Relaxed structures: amorphous SiO2/HfO2 with an oxide layer of 75% B and 25% Ac

Each slab has the added oxide between SiO2 below and HfO2 above. Learned potentials melted, quenched and relaxed it. DFT then relaxed only its middle, for up to 12 steps.

A slab (Ac2B6Hf24O108Si24), relaxed in r2SCAN:
164
Lattice="10.5 0 0 0 10.5 0 0 0 29" pbc="T T F"
O 4.816 9.271 5.245
O 5.303 1.534 5.371
O 2.946 6.941 5.468
O 7.318 10.379 5.456
O 1.127 8.597 5.559
O 5.71 4.229 5.672
Si 5.718 0.02 5.818
O 1.994 0.681 5.888
O 0.053 6.23 6.035
O 5.503 6.865 5.952
Si 4.252 7.87 5.96
O 3.381 3.003 6.219
O 7.854 5.862 6.17
Si 1.434 7.113 6.154
O 9.991 10.393 6.162
O 0.699 2.908 6.328
Si 5.011 2.874 6.253
O 8.59 2.023 6.445
Si 1.025 9.971 6.387
Si 8.499 0.38 6.468
Si 6.28 5.552 6.459
Si 2.096 2.129 6.644
Si 9.253 5.872 7.003
Si 9.8 2.844 7.175
O 5.594 0.103 7.441
O 3.852 8.416 7.427
O 9.397 4.352 7.541
O 5.571 2.79 7.797
O 1.685 7.072 7.773
O 1.512 9.627 7.917
O 8.112 10.235 7.911
O 6.005 5.307 8.06
O 2.183 1.842 8.248
O 9.069 6.907 8.266
Si 2.499 8.381 8.309
O 10.091 1.973 8.512
Si 6.66 10.375 8.623
Si 5.738 3.947 8.936
Si 0.985 1.872 9.317
O 6.115 9.06 9.368
O 6.857 1.002 9.771
O 4.357 4.039 9.793
O 3.007 8.238 9.804
Si 9.092 7.024 9.932
O 6.929 3.757 10.02
O 1.113 3.196 10.235
O 0.936 0.576 10.281
O 10.271 8.127 10.328
O 7.657 7.521 10.635
O 9.491 5.691 10.731
Si 6.416 8.558 10.869
Si 3.446 7.553 11.193
Si 7.445 0.815 11.275
Si 4.079 4.434 11.345
O 3.515 5.949 11.35
O 9.049 0.87 11.381
O 4.988 8.041 11.499
Si 0.117 0.616 11.687
Si 6.931 3.691 11.66
Si 1.342 3.28 11.832
Si 0.439 8.176 11.819
O 6.892 9.855 11.781
O 2.946 3.502 12.041
O 2.057 7.862 12.027
O 6.889 2.091 12.129
O 5.486 4.292 12.146
O 8.176 4.429 12.309
O 0.577 4.557 12.437
Si 9.598 5.376 12.427
O 0.271 9.684 12.415
O 0.771 1.886 12.486
O 10.227 7.026 12.717
O 9.486 5.232 14.133
O 3.246 8.236 14.433
Ac 1.817 6.39 14.466
O 3.009 0.156 14.703
O 2.968 2.937 14.981
O 3.767 5.196 15.012
B 3.567 9.357 15.021
B 1.734 0.33 15.233
B 8.728 5.434 15.234
O 1.134 1.553 15.437
B 3.834 3.955 15.426
Ac 5.689 1.142 15.499
B 1.724 2.775 15.539
O 1.079 9.734 15.675
O 8.665 6.742 15.754
O 8.11 4.467 15.969
O 4.556 9.515 15.99
O 7.615 0.014 16.111
O 1.12 3.802 16.227
O 0.498 7.263 16.341
O 4.748 3.466 16.373
B 9.64 7.315 16.491
O 9.295 8.214 17.513
Hf 0.964 9.083 17.537
O 2.786 7.978 17.706
O 5.719 0.533 17.829
Hf 7.864 9.767 17.838
O 2.579 0.022 17.938
O 9.898 0.058 18.013
Hf 7.925 4.534 17.968
O 9.697 5.648 17.99
O 6.158 5.708 17.956
O 6.252 8.488 18.011
O 2.708 5.139 18.079
Hf 4.354 9.291 18.076
Hf 0.741 4.291 18.159
Hf 4.642 4.339 18.257
O 9.348 3.14 18.483
O 6.506 3.199 18.556
O 1.192 2.574 19.065
O 4.126 2.644 19.264
Hf 9.864 1.415 19.409
Hf 2.655 6.755 19.401
O 0.866 7.948 19.365
Hf 2.626 1.246 19.505
Hf 5.931 1.551 19.491
Hf 6.254 7.042 19.508
O 7.857 0.629 19.621
Hf 9.601 6.97 19.556
O 4.375 7.936 19.654
O 8.005 8.14 19.78
O 7.92 5.522 19.911
O 4.398 0.124 19.959
O 0.909 5.431 19.957
O 4.463 5.45 19.983
O 0.932 0.236 20.073
O 2.666 1.385 21.603
O 6.162 1.381 21.604
O 9.667 1.38 21.609
O 2.669 6.635 21.61
O 6.164 6.631 21.613
O 9.664 6.631 21.613
O 2.661 4.108 21.805
O 6.163 4.107 21.805
O 9.667 4.104 21.804
O 2.662 9.359 21.808
O 6.165 9.354 21.803
O 9.664 9.355 21.8
Hf 0.914 5.219 22.098
Hf 4.413 5.221 22.098
Hf 7.916 5.221 22.095
Hf 0.913 10.471 22.09
Hf 4.415 10.469 22.091
Hf 7.913 10.47 22.09
Hf 2.663 2.632 23.19
Hf 6.162 2.634 23.188
Hf 9.664 2.634 23.191
Hf 2.663 7.885 23.195
Hf 6.165 7.883 23.195
Hf 9.664 7.887 23.192
O 0.921 1.339 23.563
O 4.415 1.339 23.562
O 7.907 1.342 23.56
O 0.912 3.779 23.623
O 4.41 3.779 23.619
O 7.915 3.781 23.615
O 0.92 6.591 23.567
O 4.414 6.588 23.572
O 7.916 6.591 23.568
O 0.91 9.032 23.617
O 4.415 9.028 23.616
O 7.915 9.032 23.616

A slab (Ac2B6Hf24O108Si24), relaxed in r2SCAN:
164
Lattice="10.5 0 0 0 10.5 0 0 0 29" pbc="T T F"
O 3.835 1.949 5.27
O 5.42 7.312 5.269
O 7.179 9.641 5.43
O 4.566 9.791 5.352
O 4.214 4.76 5.517
O 2.009 0.063 5.704
O 2.869 7.014 5.808
O 0.617 8.298 5.761
Si 5.799 8.831 5.835
O 9.753 10.49 5.762
Si 3.579 0.453 5.913
O 0.619 5.64 5.896
Si 4.319 6.324 6.012
O 7.817 1.751 6.119
Si 3.627 3.347 6.116
Si 8.202 0.136 6.242
O 2.006 3.444 6.294
Si 0.658 9.84 6.258
O 9.778 3.491 6.404
Si 1.352 7.005 6.356
Si 0.667 4.243 6.726
Si 8.435 2.931 7.104
O 5.976 8.555 7.428
O 3.978 0.544 7.491
O 4.425 3.103 7.512
O 7.401 4.099 7.627
O 4.625 6.351 7.615
O 8.092 10.269 7.837
O 0.725 9.852 7.867
O 1.272 7.04 7.99
O 0.771 4.534 8.325
Si 4.677 1.736 8.35
Si 5.634 7.336 8.441
O 8.822 2.155 8.471
O 6.238 1.427 8.674
Si 7.788 0.97 8.885
O 6.863 6.361 8.891
Si 7.469 4.885 9.046
Si 1.299 5.864 9.14
O 8.968 5.323 9.439
Si 1.149 9.846 9.419
O 2.658 9.255 9.523
O 3.922 1.892 9.733
O 5.004 8.01 9.755
O 2.622 6.226 10.052
O 0.119 8.783 10.071
O 7.906 0.223 10.284
O 1.053 0.752 10.256
O 7.013 3.942 10.31
Si 3.862 8.848 10.523
O 0.492 5.796 10.618
Si 9.39 5.777 10.926
Si 4.181 1.295 11.199
O 4.478 10.204 11.15
O 8.982 7.256 11.433
Si 2.143 6.753 11.592
Si 10.089 8.474 11.563
Si 7.74 3.534 11.743
Si 1.415 1.08 11.848
O 3.292 7.951 11.758
Si 8.164 0.392 11.874
O 5.449 2.015 11.858
O 8.334 2.045 11.875
O 2.886 1.745 11.997
O 8.885 4.668 11.988
O 9.365 9.793 12.152
O 0.867 7.66 12.263
O 0.469 2.184 12.567
O 1.463 10.215 12.654
O 2.489 5.699 12.768
O 6.968 10.442 12.829
O 6.628 3.67 12.96
B 5.842 2.493 13.053
B 0.176 1.942 13.893
O 9.617 1.176 14.216
Si 3.281 5.547 14.179
O 5.681 1.984 14.286
O 4.247 4.322 14.293
O 4.192 6.951 14.385
Ac 2.173 8.93 14.401
B 5.583 7.05 14.523
O 6.242 8.23 14.608
Hf 6.018 10.316 14.56
O 6.376 5.95 14.715
O 4.148 10.07 14.81
O 1.012 2.431 14.91
O 10.004 8.607 15
Hf 6.112 3.991 15.235
O 2.082 5.743 15.326
O 7.891 3.106 15.415
Hf 9.619 10.404 15.736
O 7.519 10.223 15.934
O 1.149 0.3 15.968
B 1.317 1.678 16.029
Ac 8.277 7.339 16.059
B 1.829 5.454 16.657
O 4.776 3.57 16.779
O 7.258 4.947 16.965
O 1.666 2.28 17.203
O 9.264 1.265 17.333
Hf 8.334 2.991 17.287
B 4.241 4.655 17.332
O 0.62 5.619 17.253
O 2.919 5.104 17.474
O 9.29 9.155 17.531
O 6.752 1.929 17.907
O 5.981 9.146 17.902
O 5.065 5.588 17.972
Hf 7.532 10.484 18.129
O 8.668 6.735 18.663
O 3.676 0.727 18.949
O 8.807 4.184 18.918
Hf 7.107 5.494 18.882
Hf 1.963 2.148 19.119
Hf 10.329 5.554 19.171
O 3.387 7.782 19.233
Hf 5.176 2.199 19.266
Hf 10.234 9.29 19.331
Hf 4.622 9.395 19.268
O 3.569 3.403 19.36
Hf 4.014 6.019 19.595
O 1.01 0.321 19.694
O 0.975 3.866 19.747
O 8.63 10.287 19.717
O 6.066 0.354 19.817
O 6.201 3.894 19.825
O 5.897 7.006 19.809
O 0.621 7.37 19.762
O 4.864 2.084 21.426
O 10.119 2.068 21.427
O 4.867 5.574 21.426
O 10.123 5.571 21.428
O 4.866 9.072 21.419
O 10.116 9.077 21.421
O 2.143 2.078 21.625
O 7.393 2.078 21.62
O 2.146 5.575 21.621
O 7.398 5.572 21.615
O 2.143 9.076 21.614
O 7.39 9.073 21.625
Hf 1.028 0.326 21.907
Hf 6.28 0.326 21.907
Hf 1.03 3.826 21.913
Hf 6.277 3.826 21.91
Hf 1.03 7.326 21.905
Hf 6.279 7.321 21.907
Hf 3.614 2.077 23.011
Hf 8.864 2.073 23.009
Hf 3.615 5.576 23.011
Hf 8.863 5.572 23.008
Hf 3.614 9.075 23.002
Hf 8.866 9.073 23.006
O 2.467 0.324 23.433
O 4.906 0.327 23.374
O 7.717 0.326 23.434
O 10.157 0.321 23.381
O 2.466 3.829 23.442
O 4.908 3.829 23.385
O 7.716 3.826 23.437
O 10.157 3.821 23.383
O 2.467 7.329 23.432
O 4.907 7.326 23.378
O 7.717 7.319 23.434
O 10.157 7.328 23.375

A slab (Ac2B6Hf24O108Si24), relaxed in r2SCAN:
164
Lattice="10.5 0 0 0 10.5 0 0 0 29" pbc="T T F"
O 3.696 0.195 5.325
O 1.957 2.213 5.363
O 0.95 10.071 5.412
O 6.264 9.827 5.526
O 7.103 7.134 5.699
O 8.821 9.131 5.708
Si 2.177 0.62 5.786
O 6.562 4.452 5.793
O 9.173 5.46 5.789
O 1.336 4.87 5.879
O 0.394 7.495 6.04
O 3.919 3.954 6.138
Si 5.102 0.3 6.182
Si 2.313 3.588 6.229
Si 7.601 5.665 6.236
Si 7.304 8.705 6.154
Si 10.387 9.056 6.196
O 5.554 1.892 6.302
Si 0.138 5.901 6.39
Si 5.445 3.518 6.596
O 2.238 0.575 7.394
O 10.259 9.547 7.739
O 4.855 10.169 7.666
O 2.057 3.175 7.777
O 6.982 8.707 7.767
O 7.612 5.646 7.858
O 0.058 5.784 8.005
O 5.776 3.847 8.186
Si 1.889 1.726 8.461
Si 5.565 8.991 8.532
O 4.657 7.613 8.571
O 0.335 1.472 8.858
Si 6.919 4.729 8.99
O 2.082 7.049 8.963
Si 10.296 10.442 9.068
Si 0.87 6.034 9.361
O 3.028 1.429 9.53
Si 3.547 7.117 9.649
O 8.062 3.766 9.67
O 8.851 10.489 9.848
O 1.516 4.652 9.955
O 5.792 9.47 10.059
O 3.859 5.649 10.237
O 6.461 5.718 10.194
O 0.879 9.857 10.15
O 10.435 6.68 10.518
Si 2.824 4.628 10.924
O 3.475 8.093 10.924
Si 3.301 1.703 11.079
O 3.633 3.264 11.155
Si 8.483 3.577 11.238
Si 8.654 0.437 11.411
O 4.681 0.945 11.481
O 8.718 2.03 11.508
Si 5.609 10.117 11.511
Si 1.036 10.377 11.691
O 1.89 1.286 11.795
O 9.733 4.491 11.756
Si 6.793 5.729 11.807
Si 9.784 6.136 11.914
O 8.21 6.589 11.994
O 7.175 10.415 12.022
O 7.209 4.123 12.102
O 9.982 10.434 12.232
O 2.273 5.041 12.375
Si 3.324 8.49 12.48
O 1.986 9.402 12.521
O 4.844 9.217 12.681
O 5.64 5.973 12.844
O 0.159 6.74 13.158
O 2.895 7.37 13.549
B 2.325 4.467 13.635
O 2.897 3.274 13.859
O 7.522 2.08 14.163
Si 1.466 6.803 14.186
Ac 5.886 3.991 14.46
O 1.798 5.258 14.625
O 4.986 1.607 14.833
O 7.793 5.659 14.79
Ac 6.512 10.416 14.948
O 9.532 1.168 15.006
B 8.601 2.205 14.951
O 2.881 10.425 15.023
B 7.998 6.839 15.102
Hf 3.061 1.954 15.403
O 1.172 7.648 15.524
O 8.153 8.038 15.523
O 4.579 8.868 15.753
O 8.705 3.197 15.896
B 3.378 9.558 15.882
O 1.1 1.881 16.02
B 10.369 1.417 16.102
O 4.058 3.621 16.287
O 2.807 9.341 17.18
O 9.725 1.22 17.348
O 3.498 1.359 17.4
O 6.598 4.031 17.424
O 6.664 9.348 17.379
O 6.633 1.508 17.469
O 9.929 6.609 17.462
O 3.163 6.813 17.511
O 6.507 6.816 17.485
Hf 1.205 7.917 17.485
O 10.052 9.135 17.469
Hf 4.875 8.056 17.648
Hf 8.315 8.076 17.737
Hf 4.953 2.809 17.825
Hf 8.319 2.84 17.822
O 10.391 3.549 18.39
B 1.115 3.01 18.727
O 2.172 3.848 18.679
Hf 3.065 0.182 18.928
Hf 10.051 0.059 18.988
Hf 6.588 0.169 19.007
Hf 6.526 5.435 18.964
Hf 3.153 5.55 19.047
O 4.743 9.522 19.041
Hf 9.943 5.481 19.06
O 4.789 4.323 19.173
O 8.249 4.348 19.227
O 1.349 9.567 19.174
O 1.229 1.735 19.326
O 8.31 9.493 19.262
O 1.276 6.609 19.371
O 4.864 1.522 19.531
O 8.31 1.528 19.488
O 4.842 6.837 19.486
O 8.304 6.831 19.451
O 3.056 0.406 21.135
O 6.561 0.406 21.135
O 10.06 0.405 21.136
O 3.064 5.656 21.135
O 6.566 5.656 21.132
O 10.061 5.655 21.134
O 3.065 2.933 21.335
O 6.567 2.934 21.332
O 10.064 2.933 21.333
O 3.064 8.184 21.329
O 6.563 8.183 21.327
O 10.064 8.183 21.329
Hf 1.313 1.821 21.621
Hf 4.816 1.823 21.62
Hf 8.314 1.821 21.621
Hf 1.314 7.072 21.617
Hf 4.813 7.072 21.615
Hf 8.313 7.071 21.614
Hf 3.065 4.407 22.722
Hf 6.567 4.411 22.72
Hf 10.064 4.407 22.721
Hf 3.062 9.659 22.72
Hf 6.562 9.656 22.719
Hf 10.062 9.658 22.72
O 1.311 0.453 23.094
O 4.811 0.454 23.091
O 8.312 0.454 23.096
O 1.313 3.261 23.149
O 4.817 3.264 23.146
O 8.315 3.264 23.146
O 1.315 5.703 23.09
O 4.816 5.704 23.089
O 8.314 5.707 23.092
O 1.313 8.512 23.142
O 4.814 8.512 23.143
O 8.311 8.513 23.139

A slab (Ac2B6Hf24O108Si24), relaxed in r2SCAN:
164
Lattice="10.5 0 0 0 10.5 0 0 0 29" pbc="T T F"
O 8.274 3.358 5.241
O 6.327 1.685 5.322
O 5.627 4.313 5.556
O 10.084 5.055 5.65
O 4.597 10.316 5.682
O 1.891 0.118 5.781
Si 6.782 3.162 5.813
O 0.167 2.249 5.955
Si 9.652 3.538 6.097
O 1.067 7.062 6.103
O 9.02 7.674 6.122
O 9.786 10.264 6.082
Si 5.993 0.391 6.25
O 7.184 9.766 6.184
O 3.271 8.268 6.322
O 3.303 5.57 6.397
Si 3.222 9.884 6.402
Si 0.534 0.724 6.484
Si 10.114 6.482 6.46
Si 8.67 9.215 6.613
Si 4.653 4.762 6.822
Si 2.508 6.942 6.814
O 6.888 3.154 7.441
O 4.352 3.371 7.658
O 9.363 3.619 7.68
O 5.704 0.952 7.774
O 5.41 5.811 7.788
O 3.261 10.345 7.954
O 0.81 0.624 8.114
O 9.987 6.098 8.052
Si 5.638 2.513 8.247
O 8.748 9.251 8.234
O 2.224 7.022 8.407
Si 9.175 4.836 8.719
O 6.569 7.898 8.732
Si 2.168 0.381 9.004
O 7.698 5.417 8.983
Si 6.348 6.304 8.988
Si 7.738 8.825 9.423
O 2.562 1.889 9.589
O 5.843 2.726 9.782
O 2.38 4.787 9.851
Si 1.919 6.364 9.892
O 9.68 4.182 10.098
O 2.083 9.845 10.264
O 7.026 10.012 10.283
O 8.735 8.062 10.441
Si 2.479 3.264 10.535
O 5.866 6.075 10.521
O 0.401 6.524 10.548
O 9.787 1.493 10.737
O 2.885 7.354 10.782
Si 10.033 3.004 11.193
Si 3.114 8.894 11.177
O 4.643 9.415 11.165
Si 5.419 2.8 11.329
Si 9.501 6.941 11.334
O 3.856 3.223 11.412
O 1.171 3.149 11.451
Si 6.018 10.23 11.548
Si 6.693 5.519 11.833
O 8.296 5.912 11.761
O 5.671 1.284 11.863
O 6.387 3.921 11.981
Ac 0.027 10.373 12.276
O 9.295 3.272 12.608
O 10.005 7.83 12.595
O 2.485 9.259 12.65
O 6.773 9.654 12.868
O 6.03 6.243 13.102
O 3.647 7.432 13.475
B 3.082 8.642 13.784
B 0.185 7.735 13.861
O 0.521 1.367 13.963
O 0.555 6.499 14.222
Si 4.98 6.806 14.19
O 0.443 8.925 14.421
Hf 9.776 2.904 14.51
Si 6.79 9.308 14.482
O 5.659 8.16 14.79
O 8.197 8.687 14.93
O 0.502 4.271 15.025
O 3.163 9.297 14.95
B 0.309 5.622 15.323
O 4.635 5.819 15.369
O 6.178 10.454 15.424
O 8.179 3.837 15.627
O 9.403 5.926 15.802
O 9.437 1.517 16.008
B 8.271 5.114 16.044
Ac 1.165 0.236 16.07
Hf 4.595 9.692 16.429
O 3.76 0.992 16.533
O 1.226 6.045 16.499
O 7.297 5.912 16.664
Hf 8.595 7.758 16.689
B 2.134 5.187 17.147
O 4.84 3.837 17.336
Hf 5.206 5.71 17.29
O 10.258 8.852 17.281
O 5.21 7.858 17.428
O 1.964 3.908 17.495
Hf 8.416 2.176 17.585
O 2.448 9.005 17.705
O 7.626 8.995 17.811
O 3.076 5.932 17.898
O 6.557 1.888 18.062
Hf 4.572 2.046 18.131
O 9.283 3.862 18.09
Hf 1.107 7.468 18.188
O 9.512 6.87 18.509
O 4.919 10.247 18.485
O 9.286 0.799 18.752
O 2.763 1.282 19.008
Hf 5.902 8.579 19.149
Hf 9.298 9.456 19.232
O 5.864 5.989 19.401
Hf 2.387 4.298 19.494
Hf 9.674 5.034 19.546
O 1.1 5.982 19.541
Hf 2.8 9.939 19.482
O 0.802 8.899 19.8
O 4.134 3.398 19.945
O 0.645 3.546 20.046
O 7.592 4.427 20.072
O 4.116 8.482 20.082
O 7.702 8.614 20.122
B 6.429 5.099 20.256
O 2.47 4.752 21.646
O 5.971 4.756 21.647
O 9.462 4.757 21.648
O 2.47 10.001 21.641
O 5.971 10.005 21.643
O 9.461 10.005 21.642
O 2.473 2.226 21.837
O 5.974 2.228 21.842
O 9.472 2.229 21.84
O 2.472 7.475 21.839
O 5.972 7.477 21.843
O 9.471 7.478 21.84
Hf 0.723 3.341 22.128
Hf 4.223 3.341 22.128
Hf 7.722 3.346 22.131
Hf 0.723 8.589 22.124
Hf 4.224 8.59 22.125
Hf 7.722 8.595 22.128
Hf 2.473 0.754 23.224
Hf 5.973 0.755 23.228
Hf 9.471 0.756 23.227
Hf 2.472 6.004 23.229
Hf 5.973 6.005 23.232
Hf 9.471 6.007 23.232
O 0.721 4.711 23.599
O 4.222 4.71 23.602
O 7.72 4.712 23.61
O 0.72 9.96 23.594
O 4.222 9.96 23.596
O 7.721 9.961 23.604
O 0.724 1.901 23.653
O 4.222 1.9 23.654
O 7.723 1.903 23.655
O 0.723 7.152 23.654
O 4.222 7.152 23.656
O 7.724 7.154 23.657

A slab (Ac2B6Hf24O108Si24), relaxed in r2SCAN:
164
Lattice="10.5 0 0 0 10.5 0 0 0 29" pbc="T T F"
O 10.432 10.447 5.08
O 2.629 0.649 5.181
O 0.204 5.222 5.178
O 7.85 9.579 5.203
O 2.8 4.302 5.298
O 0.784 2.546 5.359
O 5.471 4.987 5.41
O 8.093 5.905 5.369
O 9.876 7.841 5.532
O 6.049 7.687 5.562
O 5.212 10.276 5.577
Si 1.084 0.961 5.662
Si 1.238 4.073 5.759
Si 9.383 9.387 5.773
O 4.524 2.376 5.893
Si 6.55 6.152 5.876
Si 9.622 6.257 5.879
Si 4.026 0.804 6.049
Si 4.257 4.004 5.993
Si 6.425 9.243 5.961
O 1.032 0.646 7.249
O 1.184 4.244 7.371
O 9.28 9.691 7.378
O 6.723 6.075 7.471
O 9.85 6.064 7.497
O 3.598 0.367 7.583
O 4.113 4.438 7.55
O 6.734 9.429 7.563
Si 8.024 10.09 8.327
Si 2.177 0.593 8.372
O 7.815 1.216 8.417
Si 0.467 5.274 8.391
O 5.628 2.714 8.697
Si 4.672 4.011 8.98
Si 6.679 6.152 9.099
O 1.442 6.237 9.239
O 2.178 1.894 9.299
O 10.157 4.251 9.32
Si 6.94 2.127 9.44
O 1.736 9.885 9.385
O 5.658 5.053 9.664
O 8.236 9.297 9.729
O 8.114 5.842 9.779
O 6.07 7.484 9.777
O 3.371 4.036 9.94
O 7.879 3.243 10.11
Si 8.881 4.495 10.265
O 6.369 1.195 10.592
Si 2.598 2.773 10.58
O 3.547 7.134 10.598
Si 1.984 6.691 10.712
Si 4.981 7.83 10.929
O 5.051 9.46 10.906
Si 1.185 9.615 10.88
O 1.203 8.039 11.159
Si 8.716 9.25 11.28
O 10.149 10.036 11.254
O 3.785 2.056 11.403
O 1.32 3.11 11.494
Si 6.08 0.003 11.595
O 9.546 4.636 11.719
O 1.581 5.614 11.846
O 2.183 10.414 11.893
O 7.536 9.997 12.099
O 8.8 7.863 12.16
Si 0.579 4.37 12.287
O 5.344 7.477 12.48
O 5.376 0.581 12.921
Si 4.343 1.841 12.892
B 2.194 0.362 13.167
O 5.078 3.182 13.405
O 3.073 1.222 13.709
O 0.356 4.045 13.81
Si 8.9 7.653 13.788
O 1.15 10.455 14.007
O 2.82 8.33 14.057
O 10.284 6.942 14.215
Hf 4.612 7.729 14.277
O 9.427 9.166 14.378
B 6.001 2.976 14.463
O 7.142 3.619 14.618
O 7.611 7.155 14.635
O 9.661 1.005 14.664
B 8.839 10.392 14.666
B 0.555 0.995 14.781
Hf 1.028 8.418 14.883
O 7.585 10.493 15.012
O 2.621 5.344 15.059
O 5.542 1.975 15.311
O 4.888 6.01 15.415
O 1.191 1.885 15.476
Ac 9.361 3.447 15.534
O 5.406 8.816 15.726
B 3.759 5.272 15.832
B 1.604 5.667 15.964
Hf 6.05 0.366 16.206
O 1.589 7.006 16.293
Hf 6.726 6.667 16.429
O 1.065 9.439 16.592
O 0.78 4.823 16.651
O 3.635 4.654 17.015
O 7.842 5.281 17.081
O 4.533 0.743 17.544
O 7.214 1.268 17.63
O 10.101 1.513 17.557
Ac 2.005 1.318 17.708
O 7.26 8.215 17.691
O 3.494 8.547 18.032
Hf 1.572 8.224 18.132
O 5.403 6.395 18.173
O 5.784 3.75 18.272
O 10.201 7.158 18.31
O 9.24 3.749 18.584
Hf 5.27 8.366 18.65
Hf 0.385 4.94 18.664
Hf 8.836 1.424 18.935
Hf 4.067 4.733 18.942
Hf 5.522 1.779 18.982
Hf 7.459 4.486 18.998
O 2.01 6.257 19.118
Hf 8.745 8.125 19.143
O 1.385 3.359 19.209
O 1.348 9.869 19.311
O 3.808 2.821 19.389
O 6.014 10.123 19.384
O 8.698 10.038 19.533
O 7.761 6.449 19.673
O 7.32 2.563 19.927
O 5.277 5.074 20.737
O 5.338 8.05 20.677
O 0.055 5.012 20.806
O 10.497 1.363 20.874
O 10.476 8.078 20.868
O 5.411 1.324 21.033
O 2.677 4.828 21.035
O 2.599 8.29 20.976
O 2.617 1.171 21.121
Hf 1.776 3.035 21.263
O 7.872 4.528 21.325
Hf 1.57 6.49 21.282
Hf 1.488 9.986 21.346
Hf 6.603 9.984 21.269
Hf 6.813 6.354 21.452
O 7.848 8.38 21.496
O 7.922 0.896 21.921
Hf 6.724 2.833 22.411
Hf 4.087 8.262 22.39
Hf 9.45 4.714 22.509
Hf 4.206 4.963 22.544
Hf 9.509 8.055 22.547
Hf 4.138 1.076 22.643
Hf 9.683 1.376 22.642
O 3.363 3.04 22.713
O 0.447 3.039 22.789
O 5.435 6.792 22.827
O 5.382 9.799 22.839
O 0.256 6.466 22.851
O 2.943 6.58 22.88
O 8.316 6.406 22.97
O 2.832 9.923 22.952
O 10.355 9.951 22.995
O 5.895 4.319 23.331
O 8.534 2.986 23.351
O 5.664 1.766 23.651

A slab (Ac2B6Hf24O108Si24), relaxed in r2SCAN:
164
Lattice="10.5 0 0 0 10.5 0 0 0 29" pbc="T T F"
O 8.019 7.15 5.248
O 6.321 9.27 5.353
O 5.318 6.712 5.5
O 4.869 4.063 5.641
O 8.17 0.663 5.703
Si 6.573 7.713 5.826
O 5.598 1.404 5.875
O 0.346 6.641 5.895
Si 6.651 0.181 6.14
O 3.066 2.214 6.053
O 2.818 5.676 6.146
Si 4.449 5.534 6.24
O 0.367 1.914 6.291
Si 9.285 6.987 6.286
Si 4.62 2.615 6.373
O 8.524 3.012 6.472
Si 9.27 1.555 6.568
O 1.88 10.378 6.618
Si 1.857 1.486 6.85
Si 1.638 6.504 6.897
O 9.398 8.479 6.939
O 8.886 5.684 7.169
O 2.342 7.92 7.217
O 6.735 7.722 7.446
Si 8.494 4.187 7.585
O 6.513 10.289 7.738
O 4.791 5.529 7.836
O 9.37 0.597 7.891
Si 1.972 9.331 7.852
O 4.869 2.918 7.974
Si 9.541 9.507 8.195
O 7.057 4.287 8.285
O 2.27 1.735 8.438
O 1.124 5.967 8.363
O 9.59 3.572 8.613
Si 5.484 4.293 8.63
Si 6.81 8.898 8.555
O 0.569 9.319 8.688
O 3.149 9.835 8.844
O 8.326 9.028 9.174
Si 2.827 0.749 9.611
O 5.667 8.797 9.636
Si 0.927 5.6 9.905
Si 10.123 3.65 10.132
O 1.256 3.985 10.126
O 5.292 4.623 10.194
O 9.851 5.294 10.431
O 4.128 1.148 10.494
O 1.608 0.567 10.663
O 1.418 6.754 10.873
O 3.55 8.232 11.114
Si 5.153 8.459 11.112
O 9.617 2.61 11.261
O 5.868 7.064 11.429
Si 5.914 5.428 11.498
O 7.381 4.968 11.827
Si 2.24 7.728 11.887
Si 4.483 0.696 12.037
O 5.398 9.816 12.012
O 9.199 10.438 11.958
Si 1.617 0.098 12.223
O 1.29 8.988 12.273
Si 9.619 1.433 12.441
O 4.755 5.146 12.663
O 3.11 0.256 12.793
O 8.614 7.909 12.756
O 0.649 1.192 12.947
O 5.057 1.899 12.91
Ac 9.296 5.707 12.961
O 2.58 6.77 13.132
Si 8.859 9.389 13.207
O 8.59 1.808 13.659
Si 3.986 6.199 13.782
O 7.521 10.142 13.862
Hf 4.823 3.417 14.244
O 0.45 4.092 14.177
O 4.881 7.435 14.208
B 7.679 0.967 14.314
O 6.662 3.872 14.295
O 9.899 9.524 14.427
O 3.672 5.011 14.815
B 1.23 3.531 14.98
O 7.783 5.725 14.956
B 7.374 4.441 15.297
O 1.51 9.799 15.303
O 6.906 1.26 15.367
Ac 5.63 9.276 15.476
B 0.2 9.456 15.547
O 2.016 2.913 15.761
B 8.331 6.715 15.778
O 9.664 6.781 15.849
O 3.611 0.258 15.878
B 2.693 9.734 15.978
O 4.859 2.87 16.123
O 7.393 7.585 16.314
O 7.68 3.847 16.445
O 3.142 8.536 16.552
O 10.246 9.127 16.774
Hf 3.268 2.015 17.226
Hf 6.705 2.256 17.218
O 1.853 0.775 17.787
O 8.148 1.069 17.789
O 1.403 6.028 17.809
Hf 10.155 7.378 17.817
O 5.034 1.252 18.004
O 8.503 5.982 18.015
O 4.945 6.332 18.019
O 5.952 9.057 18.146
Hf 2.998 7.379 18.227
Hf 6.88 7.297 18.287
O 3.256 3.66 18.649
O 1.185 8.328 18.806
O 8.583 8.431 18.849
O 6.62 3.655 18.898
O 10.228 3.613 19.093
Hf 8.526 10.386 19.286
Hf 8.562 4.623 19.424
Hf 1.347 4.739 19.367
Hf 4.912 4.799 19.353
O 3.494 8.909 19.382
Hf 1.655 10.201 19.398
Hf 4.969 10.325 19.434
O 10.308 0.523 19.878
O 3.174 5.987 19.899
O 10.253 6.031 19.91
O 6.713 6.055 19.937
O 6.777 0.597 20.002
O 3.275 0.875 19.985
O 1.505 4.818 21.557
O 5 4.82 21.559
O 8.51 4.822 21.559
O 1.5 10.069 21.551
O 5.01 10.07 21.552
O 8.505 10.072 21.552
O 1.509 2.097 21.74
O 5.003 2.098 21.745
O 8.506 2.097 21.745
O 1.506 7.344 21.749
O 5.005 7.346 21.747
O 8.503 7.346 21.747
Hf 3.255 0.98 22.03
Hf 6.755 0.981 22.033
Hf 10.257 0.978 22.032
Hf 3.255 6.227 22.042
Hf 6.754 6.23 22.039
Hf 10.255 6.228 22.042
Hf 1.508 3.562 23.138
Hf 5.004 3.563 23.14
Hf 8.508 3.563 23.138
Hf 1.505 8.813 23.136
Hf 5.006 8.815 23.136
Hf 8.505 8.817 23.137
O 3.251 4.853 23.515
O 6.755 4.856 23.51
O 10.26 4.856 23.516
O 3.253 10.104 23.498
O 6.757 10.109 23.508
O 10.254 10.107 23.507
O 3.255 2.41 23.565
O 6.755 2.416 23.561
O 10.259 2.413 23.558
O 3.257 7.664 23.568
O 6.754 7.667 23.565
O 10.253 7.666 23.564
